Relaxed point defects in ZnMg2O3 (Cmc21)

Each is one defect in a periodic cell, named by the atoms that it adds and removes. Nearby atoms may have rearranged, and its site needn't be the most stable one. Unless it was free, the lattice is the bulk crystal's, which may come from another functional.

Zn in place of one O atom (Mg24O35Zn13, charge -4), loosely relaxed in r2SCAN:
72
Lattice="9.7816 0 0 0 0 -10.2617 4.8908 8.4682 -5.1308" pbc="T T T"
O 13.029 7.42 -13.34
O 9.865 7.42 -13.219
O 6.471 7.492 -13.228
Mg 8.165 6.593 -12.809
Zn 4.866 6.449 -12.695
Mg 11.453 6.459 -12.706
O 3.135 3.852 -11.44
Mg 3.24 1.86 -11.307
O 8.136 6.468 -10.858
O 6.529 3.715 -10.796
O 9.823 3.762 -10.768
O 8.171 1.007 -10.713
O 4.831 6.381 -10.722
O 11.48 6.441 -10.742
Mg 6.472 7.318 -10.324
Zn 9.803 7.35 -10.308
Mg 6.401 1.847 -10.161
Zn 10.032 1.838 -10.187
Mg 8.153 4.618 -10.21
Mg 11.578 4.504 -10.148
Mg 13.073 7.405 -10.142
Zn 4.617 4.093 -10.009
Zn 3.323 2.041 -8.878
O 6.576 7.446 -8.396
O 9.717 7.423 -8.334
O 6.626 1.829 -8.16
O 9.714 1.797 -8.154
O 8.148 4.682 -8.25
O 13.019 7.643 -8.173
O 11.414 4.884 -8.105
Zn 9.848 3.721 -7.753
O 4.966 4.898 -7.793
Mg 8.152 0.812 -7.652
Mg 6.508 3.726 -7.678
Zn 4.849 0.942 -7.565
Mg 8.132 6.558 -7.633
Mg 11.358 6.755 -7.586
Mg 1.583 0.927 -7.545
Zn 4.944 6.794 -7.549
Mg 3.284 4.006 -7.443
O 8.166 0.788 -5.699
O 6.627 3.727 -5.709
O 9.725 3.803 -5.74
O 8.115 6.614 -5.646
O 11.366 6.746 -5.638
O 4.953 6.788 -5.556
O 1.578 0.836 -5.496
O 4.997 0.855 -5.428
O 3.224 3.906 -5.418
Mg 3.299 1.878 -5.333
Zn 5.051 4.843 -5.262
Mg 6.633 1.867 -5.166
Zn 9.694 1.925 -5.205
Mg 11.27 4.856 -5.208
Mg 8.15 4.743 -5.069
Mg 13.033 7.587 -5.04
Mg 6.618 7.781 -5.01
Zn 9.616 7.869 -4.942
O 3.251 1.878 -3.26
O 5.003 4.695 -3.276
O 11.281 4.737 -3.293
O 6.663 1.966 -3.227
O 9.693 1.953 -3.234
Mg 1.543 0.899 -3.065
Mg 3.243 3.862 -3.111
O 8.124 4.718 -3.106
Zn 5.011 0.9 -2.999
Mg 6.509 3.767 -2.5
Zn 9.787 3.78 -2.497
Mg 8.176 1.039 -2.421
O 1.497 0.844 -1.115
O 5.057 0.942 -1.035

Zn in place of one O atom (Mg24O35Zn13, charge +3, atomic moments summing to 0.5 μB), loosely relaxed in r2SCAN:
72
Lattice="9.7816 0 0 0 0 -10.2617 4.8908 8.4682 -5.1308" pbc="T T T"
O 6.532 7.528 -13.462
O 9.808 7.525 -13.464
O 13.031 7.516 -13.438
Mg 8.167 6.553 -12.911
Zn 4.892 6.624 -12.811
Mg 11.416 6.626 -12.75
Mg 3.287 1.696 -11.029
O 8.158 6.525 -10.94
O 6.567 3.713 -10.807
O 9.791 3.726 -10.803
O 4.91 6.61 -10.812
O 11.425 6.592 -10.774
O 3.29 3.652 -10.746
Zn 4.997 4.737 -10.37
Mg 6.547 1.832 -10.264
Zn 9.797 1.831 -10.293
Mg 11.395 4.693 -10.347
Mg 6.591 7.511 -10.347
Zn 9.726 7.52 -10.346
Mg 13.061 7.534 -10.266
Mg 8.185 4.68 -10.244
Zn 3.342 3.294 -8.712
O 6.606 7.512 -8.382
O 9.719 7.509 -8.357
O 6.53 1.891 -8.295
O 9.829 1.876 -8.299
O 11.639 4.636 -8.274
O 8.17 4.69 -8.27
O 13.039 7.477 -8.277
O 4.763 4.636 -8.23
Mg 11.323 6.617 -7.885
Zn 4.997 6.686 -7.882
Mg 1.546 0.873 -7.663
Zn 5.018 0.881 -7.688
Mg 8.182 0.947 -7.744
Mg 6.508 3.766 -7.704
Zn 9.835 3.757 -7.707
Mg 8.161 6.557 -7.693
Mg 3.321 5.092 -6.802
O 11.542 6.373 -5.88
O 8.153 0.901 -5.777
O 4.793 6.41 -5.848
O 1.705 0.951 -5.719
O 4.86 0.976 -5.742
O 6.548 3.729 -5.739
O 9.799 3.738 -5.731
O 8.147 6.539 -5.723
O 3.26 3.832 -5.32
Mg 6.557 1.857 -5.177
Zn 9.767 1.852 -5.18
Mg 8.172 4.648 -5.163
Mg 6.468 7.429 -5.182
Zn 9.832 7.425 -5.206
Mg 13.036 7.494 -5.145
Mg 3.279 1.903 -5.032
Zn 5.073 4.622 -4.903
Mg 11.281 4.641 -4.906
O 6.579 1.881 -3.204
O 9.757 1.856 -3.193
O 8.166 4.68 -3.196
O 4.973 4.703 -2.971
O 11.384 4.736 -2.965
O 3.267 1.862 -2.934
Mg 1.549 0.889 -2.67
Zn 5.03 0.881 -2.667
Mg 8.164 0.915 -2.564
Mg 3.281 3.822 -2.637
Mg 6.607 3.726 -2.517
Zn 9.733 3.713 -2.518
O 1.585 0.813 -0.686
O 4.994 0.83 -0.649
O 8.153 0.882 -0.594

Zn in place of one O atom (Mg24O35Zn13, charge -1, atomic moments summing to 0.5 μB), loosely relaxed in r2SCAN:
72
Lattice="9.7816 0 0 0 0 -10.2617 4.8908 8.4682 -5.1308" pbc="T T T"
O 6.617 7.427 -13.41
O 9.789 7.503 -13.376
O 12.979 7.498 -13.413
Zn 4.895 6.605 -12.865
Mg 8.211 6.498 -12.791
Mg 11.391 6.541 -12.789
O 9.772 3.837 -11.089
O 4.884 6.539 -10.863
O 4.89 0.962 -10.767
O 3.221 3.737 -10.786
O 6.536 3.744 -10.792
O 8.163 6.535 -10.834
O 11.404 6.541 -10.826
Zn 9.786 1.84 -10.58
Mg 3.186 1.836 -10.28
Mg 6.583 1.85 -10.282
Mg 11.332 4.647 -10.253
Zn 9.777 7.529 -10.255
Mg 8.211 4.642 -10.243
Zn 4.877 4.659 -10.229
Mg 6.517 7.384 -10.205
Mg 13.044 7.42 -10.226
O 3.215 1.845 -8.273
O 6.565 1.866 -8.285
Zn 9.884 2.057 -8.343
O 11.399 4.785 -8.261
O 8.066 4.861 -8.271
O 6.473 7.484 -8.281
O 13.046 7.483 -8.291
O 4.861 4.652 -8.242
O 9.773 7.557 -8.249
Zn 4.906 0.948 -7.735
Mg 3.203 3.748 -7.709
Mg 6.535 3.768 -7.712
Mg 8.113 6.696 -7.651
Mg 11.416 6.652 -7.67
Zn 4.871 6.551 -7.647
Mg 7.994 0.792 -7.495
Mg 1.877 0.682 -7.438
Zn 9.69 4.115 -7.426
O 4.903 0.949 -5.744
O 3.254 3.755 -5.737
O 6.507 3.759 -5.738
O 4.885 6.598 -5.656
O 8.111 6.627 -5.693
O 11.446 6.625 -5.707
O 8.01 0.833 -5.563
O 1.814 0.803 -5.506
Zn 9.811 1.924 -5.541
O 9.77 4.019 -5.469
Mg 3.339 1.913 -5.084
Mg 6.475 1.91 -5.095
Zn 4.881 4.705 -5.113
Mg 8.048 4.772 -5.074
Mg 11.491 4.771 -5.085
Zn 9.78 7.512 -5.12
Mg 6.49 7.608 -5.131
Mg 13.061 7.603 -5.144
O 9.783 1.877 -3.386
O 6.484 1.926 -3.151
O 3.312 1.936 -3.146
O 4.883 4.69 -3.118
O 8.064 4.69 -3.144
O 11.497 4.722 -3.146
Mg 1.626 0.951 -2.829
Mg 8.164 0.95 -2.802
Zn 9.783 3.744 -2.801
Zn 4.896 0.969 -2.498
Mg 3.269 3.77 -2.496
Mg 6.497 3.765 -2.502
O 1.711 0.885 -0.872
O 8.077 0.899 -0.842

One Mg vacancy (Mg47O72Zn24, charge -2), loosely relaxed in r2SCAN:
143
Lattice="0 -11.2909 5.1308 9.7816 5.6454 5.1308 -9.7816 5.6454 5.1308" pbc="T T T"
O 0.015 -3.795 1.993
O 1.646 -0.958 1.99
O -1.632 -0.922 1.965
O -3.259 1.914 1.977
O -0.027 1.894 2.002
Mg 1.612 0.941 2.533
Zn 0 -1.891 2.551
Mg -1.644 0.955 2.557
O 3.263 1.89 2.573
O -0.03 -7.495 4.549
O -1.666 -4.716 4.532
O -3.253 -1.895 4.507
O -0.025 -1.89 4.547
O 3.247 -1.916 4.548
O -4.905 0.932 4.544
O -1.678 0.914 4.529
O -6.542 3.718 4.538
O -3.242 3.707 4.546
O 6.556 3.764 4.549
O 1.609 -4.703 4.557
O 1.553 0.883 4.552
O 4.976 0.899 4.585
O -0.022 3.788 4.562
O 3.25 3.859 4.557
Mg 3.264 1.878 4.826
Zn 0.014 -9.403 5.12
Mg -1.646 -6.58 5.144
Mg 1.624 -6.609 5.143
Mg -3.291 -3.768 5.101
Zn -0.024 -3.775 5.124
Mg 3.268 -3.803 5.118
Zn -4.915 -0.975 5.088
Mg -1.643 -0.954 5.118
Mg 1.614 -0.973 5.109
Zn 4.91 -0.972 5.103
Mg -6.519 1.86 5.142
Mg -3.282 1.855 5.135
Zn -0.036 1.878 5.096
Mg 6.55 1.879 5.119
Mg -8.141 4.703 5.14
Zn -4.91 4.712 5.12
Mg -1.662 4.716 5.117
Mg 1.609 4.729 5.11
Zn 4.909 4.736 5.096
Mg 8.182 4.722 5.117
O 3.249 1.896 6.932
O -6.537 -3.748 7.034
O -4.905 -6.594 7.073
O -1.663 -6.558 7.119
O 1.621 -6.559 7.122
O 4.922 -6.57 7.133
O -0.023 -3.769 7.124
O 3.243 -3.76 7.095
O -3.256 -3.734 7.063
O 6.564 -3.744 7.106
O -8.13 -0.951 7.064
O -4.897 -0.962 7.077
O 1.64 -0.952 7.083
O 4.9 -0.967 7.106
O -1.654 -0.931 7.092
O 8.148 -0.93 7.089
O -6.538 1.875 7.118
O -3.248 1.875 7.107
O -0.019 1.88 7.099
O 6.56 1.9 7.093
O -4.885 4.664 7.126
O -1.651 4.727 7.095
O 1.629 4.737 7.084
O 4.91 4.717 7.1
O 0.013 7.537 7.123
O -3.224 7.554 7.115
O 3.242 7.554 7.092
Mg 1.648 0.957 7.577
Zn 4.864 0.965 7.575
Mg 3.266 3.752 7.575
Mg -3.29 -7.499 7.711
Zn -0.013 -7.512 7.696
Mg 3.271 -7.496 7.671
Zn -4.934 -4.676 7.731
Mg -1.666 -4.68 7.711
Mg 1.614 -4.687 7.691
Zn 4.906 -4.68 7.678
Mg -6.515 -1.91 7.745
Mg -3.277 -1.88 7.692
Zn -0.009 -1.869 7.682
Mg 3.267 -1.88 7.668
Mg 6.531 -1.87 7.69
Mg -8.144 0.905 7.713
Zn -4.892 0.913 7.704
Mg -1.626 0.938 7.693
Mg 8.159 0.938 7.693
Mg -6.513 3.757 7.705
Mg -3.255 3.755 7.686
Zn -0.003 3.773 7.657
Mg 6.527 3.775 7.668
Zn -4.872 6.576 7.652
Mg -1.616 6.601 7.687
Mg 1.636 6.601 7.693
Zn 4.882 6.604 7.681
O -8.348 -4.826 9.632
O -4.704 -4.816 9.614
O 3.241 -1.883 9.638
O -6.527 -1.657 9.632
O 1.661 0.94 9.568
O 4.881 0.96 9.592
O 3.247 3.734 9.566
O -1.625 -4.689 9.685
O 1.637 -4.683 9.664
O 4.889 -4.653 9.674
O 8.09 -4.695 9.68
O -3.217 -1.876 9.668
O 0.01 -1.85 9.676
O 6.528 -1.87 9.66
O -1.619 0.929 9.664
O -4.85 0.982 9.686
O -3.214 3.735 9.659
O 0.01 3.769 9.653
O -1.617 6.566 9.662
O 1.657 6.556 9.665
O 0.005 9.381 9.695
Mg 3.257 -3.747 10.248
Mg 1.64 -0.912 10.228
Zn 4.878 -0.913 10.224
Zn 0.04 1.87 10.224
Mg 3.264 1.877 10.208
Mg -1.611 4.694 10.247
Mg 1.652 4.673 10.226
Mg -3.287 -3.753 10.269
Zn 0 -3.743 10.255
Mg 6.505 -3.736 10.265
Zn -4.893 -0.96 10.251
Mg -1.614 -0.936 10.273
Mg -3.229 1.876 10.265
Zn 0.018 7.504 10.256
O -1.627 -0.918 12.249
O 1.657 -0.913 12.198
O 0.022 1.88 12.211
Mg -3.25 -1.868 12.837
Mg 3.261 -1.858 12.824
Zn 0.033 -1.849 12.833
Mg -1.594 0.961 12.845
Zn 0.018 3.762 12.815
Mg 1.662 0.966 12.879
